Relaxed structures from a DFT study of an adlayer of CH3O on Rh(111)

They can include metastable forms and reference structures, such as a clean host or a free molecule. Learned potentials proposed many of the starting structures, and made any amorphous part.

A slab (C12H36O12Rh64), relaxed in rev-vdW-DF2 with the first 32 atoms held:
124
Lattice="10.7803 0 0 -5.3901 9.336 0 0 0 25" pbc="T T F"
Rh 0 1.556 6
Rh 2.695 1.556 6
Rh 5.39 1.556 6
Rh 8.085 1.556 6
Rh -1.347 3.89 6
Rh 1.347 3.89 6
Rh 4.043 3.89 6
Rh 6.738 3.89 6
Rh -2.695 6.224 6
Rh 0 6.224 6
Rh 2.695 6.224 6
Rh 5.39 6.224 6
Rh -4.043 8.558 6
Rh -1.348 8.558 6
Rh 1.348 8.558 6
Rh 4.043 8.558 6
Rh 1.347 0.778 8.2
Rh 4.043 0.778 8.2
Rh 6.738 0.778 8.2
Rh 9.433 0.778 8.2
Rh 0 3.112 8.2
Rh 2.695 3.112 8.2
Rh 5.39 3.112 8.2
Rh 8.085 3.112 8.2
Rh -1.347 5.446 8.2
Rh 1.347 5.446 8.2
Rh 4.043 5.446 8.2
Rh 6.738 5.446 8.2
Rh -2.695 7.78 8.2
Rh 0 7.78 8.2
Rh 2.695 7.78 8.2
Rh 5.39 7.78 8.2
Rh 5.398 0.003 10.386
Rh 1.348 2.326 10.387
Rh 4.072 2.349 10.373
Rh 6.746 2.334 10.375
Rh 9.434 2.3 10.374
Rh -2.687 4.671 10.387
Rh 0.006 4.663 10.382
Rh 2.699 4.66 10.375
Rh 5.398 4.665 10.383
Rh -4.013 7.018 10.373
Rh -1.339 7.002 10.376
Rh 1.349 6.968 10.374
Rh 4.043 6.994 10.387
Rh -5.386 9.328 10.375
Rh -2.688 9.333 10.383
Rh 2.701 9.331 10.382
Rh 2.717 1.557 12.462
Rh -1.34 3.871 12.462
Rh 5.412 6.225 12.462
Rh 1.356 8.539 12.462
Rh -0.017 1.524 12.583
Rh 5.413 1.583 12.583
Rh 8.072 1.561 12.599
Rh 1.322 3.861 12.633
Rh 4.027 3.899 12.596
Rh 6.747 3.923 12.631
Rh -0.013 6.229 12.598
Rh 2.678 6.192 12.583
Rh -2.673 6.252 12.584
Rh 4.017 8.529 12.633
Rh -4.058 8.568 12.595
Rh -1.339 8.591 12.63
O 4.003 2.279 14.03
O -1.329 2.389 14.032
O 6.697 6.947 14.03
O 1.367 7.058 14.032
O 0.676 0.37 14.186
O 6.762 1.558 14.185
O 3.37 5.038 14.186
O -1.323 6.226 14.185
O 1.046 3.659 14.692
O 6.777 4.247 14.7
O 3.741 8.326 14.691
O -1.307 8.914 14.699
H 2.579 0.387 14.945
H 1.708 1.959 14.916
H -0.457 4.524 14.947
H -2.257 4.602 14.939
H 5.273 5.053 14.945
H 4.402 6.625 14.917
H 2.238 9.192 14.948
H 0.438 9.27 14.941
C 6.749 0.5 15.11
C 1.61 0.886 15.101
C -1.336 5.167 15.109
C 4.303 5.552 15.101
C 9.481 2.203 15.442
C 4.183 2.35 15.438
C 1.396 6.872 15.442
C -3.903 7.017 15.438
H 8.761 1.434 15.714
H 5.216 2.122 15.677
H 0.678 6.101 15.714
H -2.871 6.781 15.677
H -0.3 1.91 15.758
H 3.939 3.357 15.779
H 2.396 6.58 15.758
H -4.139 8.025 15.779
H 3.538 1.633 15.952
H -1.56 3.131 15.956
C 6.804 3.804 16.029
C 1.457 3.875 16.012
H 6.227 6.305 15.952
H 1.134 7.799 15.956
C -1.282 8.47 16.027
C 4.153 8.543 16.011
H 1.252 0.715 16.137
H 6.751 0.908 16.141
H 7.019 2.736 16.148
H 2.313 4.547 16.121
H 3.945 5.381 16.137
H -1.333 5.575 16.14
H -1.067 7.402 16.145
H 5.01 9.214 16.117
H 1.719 2.925 16.518
H 5.847 4.014 16.545
H 4.415 7.593 16.517
H -2.239 8.679 16.542
H 0.626 4.307 16.609
H 7.578 4.354 16.604
H -0.509 9.019 16.604
H 3.323 8.977 16.607

A slab (C12H36O12Rh64), relaxed in rev-vdW-DF2 with the first 32 atoms held:
124
Lattice="10.7803 0 0 -5.3901 9.336 0 0 0 25" pbc="T T F"
Rh 0 1.556 6
Rh 2.695 1.556 6
Rh 5.39 1.556 6
Rh 8.085 1.556 6
Rh -1.347 3.89 6
Rh 1.347 3.89 6
Rh 4.043 3.89 6
Rh 6.738 3.89 6
Rh -2.695 6.224 6
Rh 0 6.224 6
Rh 2.695 6.224 6
Rh 5.39 6.224 6
Rh -4.043 8.558 6
Rh -1.348 8.558 6
Rh 1.348 8.558 6
Rh 4.043 8.558 6
Rh 1.347 0.778 8.2
Rh 4.043 0.778 8.2
Rh 6.738 0.778 8.2
Rh 9.433 0.778 8.2
Rh 0 3.112 8.2
Rh 2.695 3.112 8.2
Rh 5.39 3.112 8.2
Rh 8.085 3.112 8.2
Rh -1.347 5.446 8.2
Rh 1.347 5.446 8.2
Rh 4.043 5.446 8.2
Rh 6.738 5.446 8.2
Rh -2.695 7.78 8.2
Rh 0 7.78 8.2
Rh 2.695 7.78 8.2
Rh 5.39 7.78 8.2
Rh 5.38 0.007 10.345
Rh 8.092 0.006 10.344
Rh 4.021 6.973 10.33
Rh 2.691 0.02 10.404
Rh 1.352 2.342 10.417
Rh 4.057 2.341 10.422
Rh 6.758 2.329 10.37
Rh 9.416 2.35 10.379
Rh 5.4 4.648 10.393
Rh -2.677 4.664 10.397
Rh 0.03 4.664 10.416
Rh 2.704 4.664 10.395
Rh -4.03 6.988 10.362
Rh -1.318 7.02 10.389
Rh 1.351 7.01 10.413
Rh -5.375 9.325 10.369
Rh 4.045 8.518 12.443
Rh -0.054 1.532 12.497
Rh 5.438 1.583 12.505
Rh -2.724 6.217 12.496
Rh 5.39 6.23 12.491
Rh 1.347 8.599 12.538
Rh 2.634 1.531 12.642
Rh 8.121 1.588 12.615
Rh 1.354 3.816 12.62
Rh -1.382 3.911 12.618
Rh 4.136 3.883 12.635
Rh 6.742 3.94 12.573
Rh -0.039 6.273 12.58
Rh 2.741 6.273 12.61
Rh -4.081 8.522 12.576
Rh -1.374 8.568 12.597
O 1.353 5.452 13.945
O -1.291 7.009 14.049
O 3.994 7.093 14.034
O 6.707 0.822 14.096
O 3.267 0.316 14.178
O 9.548 1.544 14.179
O 2.068 2.711 14.245
O 6.765 3.88 14.516
O -4.283 7.952 14.534
O -1.078 4.218 14.589
O 4.075 4.346 14.579
H 4.578 1.768 14.798
H 5.094 9.181 14.87
H -3.061 5.66 14.993
H 5.939 5.728 14.986
C 9.629 0.48 15.111
H 3.334 9.217 15.069
C 4.072 0.877 15.181
H 0.263 2.533 15.185
C 6.802 5.092 15.221
H 1.312 1.1 15.29
C 1.287 2.192 15.302
C 1.408 5.278 15.371
C 3.792 7.045 15.448
C -0.909 7.116 15.413
H 4.798 0.137 15.518
C 6.87 1.056 15.501
H 0.088 7.572 15.522
H 2.3 4.696 15.581
H 7.805 1.578 15.681
H 8.244 3.216 15.682
H 0.519 4.719 15.659
H 3.731 6.003 15.737
H 2.872 7.558 15.745
C -1.583 3.739 15.803
C 4.335 3.8 15.837
H 6.08 1.708 15.879
H 5.261 3.214 15.876
H -0.893 6.117 15.852
H 1.435 6.245 15.89
H -1.638 7.725 15.947
C -3.894 8.164 15.856
H 3.443 1.159 16.043
H 4.646 7.502 15.951
H -3.038 8.837 15.978
H 6.859 0.089 16.064
H 9.722 0.896 16.132
H 3.501 3.185 16.209
H 1.695 2.558 16.262
H -0.876 3.071 16.331
H 6.79 4.867 16.305
H -3.637 7.202 16.336
H -1.767 4.589 16.49
H -4.713 8.605 16.464
H 4.473 4.623 16.567
O 1.41 7.941 17.161
H 0.07 9.22 18.112
H -0.338 7.482 18.197
C 0.524 8.196 18.177
H 0.997 8.137 19.184

A slab (C12H36O12Rh64), relaxed in rev-vdW-DF2 with the first 32 atoms held:
124
Lattice="10.7803 0 0 -5.3901 9.336 0 0 0 25" pbc="T T F"
Rh 0 1.556 6
Rh 2.695 1.556 6
Rh 5.39 1.556 6
Rh 8.085 1.556 6
Rh -1.347 3.89 6
Rh 1.347 3.89 6
Rh 4.043 3.89 6
Rh 6.738 3.89 6
Rh -2.695 6.224 6
Rh 0 6.224 6
Rh 2.695 6.224 6
Rh 5.39 6.224 6
Rh -4.043 8.558 6
Rh -1.348 8.558 6
Rh 1.348 8.558 6
Rh 4.043 8.558 6
Rh 1.347 0.778 8.2
Rh 4.043 0.778 8.2
Rh 6.738 0.778 8.2
Rh 9.433 0.778 8.2
Rh 0 3.112 8.2
Rh 2.695 3.112 8.2
Rh 5.39 3.112 8.2
Rh 8.085 3.112 8.2
Rh -1.347 5.446 8.2
Rh 1.347 5.446 8.2
Rh 4.043 5.446 8.2
Rh 6.738 5.446 8.2
Rh -2.695 7.78 8.2
Rh 0 7.78 8.2
Rh 2.695 7.78 8.2
Rh 5.39 7.78 8.2
Rh 5.397 0.003 10.387
Rh 1.348 2.325 10.386
Rh 4.073 2.349 10.374
Rh 6.746 2.334 10.376
Rh 9.434 2.3 10.373
Rh -2.688 4.672 10.387
Rh 0.006 4.663 10.383
Rh 2.699 4.66 10.375
Rh 5.397 4.664 10.382
Rh -4.013 7.018 10.374
Rh -1.339 7.003 10.376
Rh 1.348 6.968 10.373
Rh 4.043 6.993 10.386
Rh -2.688 9.332 10.382
Rh 2.701 9.33 10.383
Rh 5.394 9.328 10.375
Rh 2.715 1.558 12.462
Rh -1.338 3.87 12.462
Rh 5.41 6.226 12.462
Rh 1.357 8.538 12.462
Rh -0.014 1.522 12.582
Rh 5.409 1.585 12.583
Rh 8.068 1.564 12.596
Rh 1.322 3.865 12.63
Rh 4.031 3.898 12.598
Rh 6.749 3.926 12.633
Rh -0.017 6.231 12.596
Rh 2.681 6.191 12.582
Rh -2.677 6.253 12.584
Rh 4.018 8.533 12.631
Rh -4.054 8.566 12.598
Rh -1.336 8.594 12.633
O 4.003 2.289 14.032
O -1.322 2.395 14.029
O 6.697 6.956 14.033
O 1.373 7.063 14.029
O 0.683 0.366 14.185
O 6.753 1.563 14.187
O 3.377 5.033 14.185
O -1.332 6.23 14.186
O 1.057 3.676 14.7
O 6.785 4.266 14.692
O 3.753 8.344 14.701
O -1.3 8.933 14.691
H 2.59 0.467 14.948
H 1.622 1.987 14.94
H -2.192 4.543 14.918
H -0.395 4.573 14.945
H 5.283 5.134 14.948
H 4.316 6.654 14.941
H 0.505 9.211 14.918
H 2.301 9.244 14.947
C 6.774 0.497 15.102
C 1.593 0.906 15.11
C -1.312 5.164 15.102
C 4.287 5.573 15.11
C 9.487 2.202 15.436
C 4.178 2.357 15.442
C 1.401 6.871 15.436
C -3.908 7.023 15.443
H -0.582 1.418 15.673
H 4.488 3.363 15.715
H 2.113 6.087 15.674
H -3.604 8.032 15.716
H 4.928 1.634 15.759
H 8.492 1.913 15.777
H -3.153 6.306 15.759
H 0.407 6.581 15.777
H 3.243 2.123 15.956
H -0.991 3.117 15.951
C 6.803 3.802 16.012
C 1.452 3.874 16.029
H 5.939 6.782 15.956
H 1.702 7.786 15.951
C -1.282 8.469 16.012
C 4.149 8.541 16.03
H 1.241 0.7 16.141
H 6.742 0.892 16.138
H 6.648 2.724 16.121
H 3.934 5.367 16.141
H -1.342 5.559 16.137
H -1.436 7.391 16.119
H 5.183 8.887 16.15
H 2.485 4.221 16.15
H 7.757 4.048 16.518
H 0.793 4.599 16.544
H -0.329 8.717 16.519
H 3.49 9.265 16.546
H 1.361 2.929 16.604
H 6.014 4.306 16.609
H 4.059 7.596 16.604
H -2.073 8.972 16.607
